Relaxed point defects in HgBe2Te3 (Cc)

Each is one defect in a periodic cell, named by the atoms that it adds and removes. Nearby atoms may have rearranged, and its site needn't be the most stable one. Unless it was free, the lattice is the bulk crystal's, which may come from another functional.

One Te vacancy (Be20Hg10Te29), relaxed in r2SCAN+rVV10:
59
Lattice="9.5421 0 -6.7671 0 12.6053 0 8.5171 -18.9079 6.851" pbc="T T T"
Be 9.544 5.23 -6.736
Be 9.611 9.364 -6.671
Hg 9.547 1.099 -5.89
Te 6.098 2.9 -4.259
Te 9.384 5.336 -4.273
Te 9.681 -3.285 -4.202
Te 6.066 7.614 -4.042
Hg 8.869 -0.31 -3.665
Be 4.834 9.603 -3.36
Hg 12 -7.372 -3.265
Be 11.965 -3.102 -3.285
Be 4.793 0.994 -3.338
Be 8.391 7.436 -3.347
Be 12.379 0.951 -3.191
Be 8.136 3.602 -3.223
Te 8.179 -5.295 -0.894
Te 4.946 -2.902 -0.874
Te 8.587 -1.26 -0.875
Te 4.583 1 -0.875
Te 11.764 1.006 -0.875
Te 8.545 3.371 -0.854
Te 15.807 -9.178 -0.802
Te 15.571 -5.276 -0.774
Te 12.181 -2.92 -0.808
Te 1.23 3.235 -0.702
Te 15.739 -13.897 -0.566
Te 4.87 4.975 -0.608
Te 1.254 11.374 -0.561
Te 12.171 -7.578 -0.516
Hg 14.462 -11.47 0.014
Be 7.265 -3.19 -0.032
Be 3.583 -1.066 0.02
Hg 7.222 0.988 0.019
Hg 3.615 7.412 0.034
Be 10.87 -9.509 0.099
Be 7.186 -7.362 0.062
Hg 10.793 -5.196 0.064
Be 14.491 -3.274 0.085
Be 10.803 -1.092 0.081
Be 3.583 3.025 0.075
Be 14.499 -7.292 0.156
Te 7.049 -7.309 2.523
Te 7.426 -3.393 2.493
Te 3.457 -1.072 2.508
Te 10.603 -13.661 2.573
Te 11.026 -9.691 2.58
Te 14.424 -7.288 2.616
Te 3.769 2.902 2.561
Te 7.384 -11.285 2.788
Te 3.782 -5.008 2.82
Te 10.989 -5.018 2.844
Hg 6.131 -1.105 3.416
Hg 13.245 -13.659 3.456
Be 9.696 -11.555 3.501
Be 6.099 -9.344 3.5
Hg 9.667 -7.405 3.522
Be 6.105 -5.238 3.508
Be 9.659 -3.134 3.576
Te 9.503 -11.611 5.96
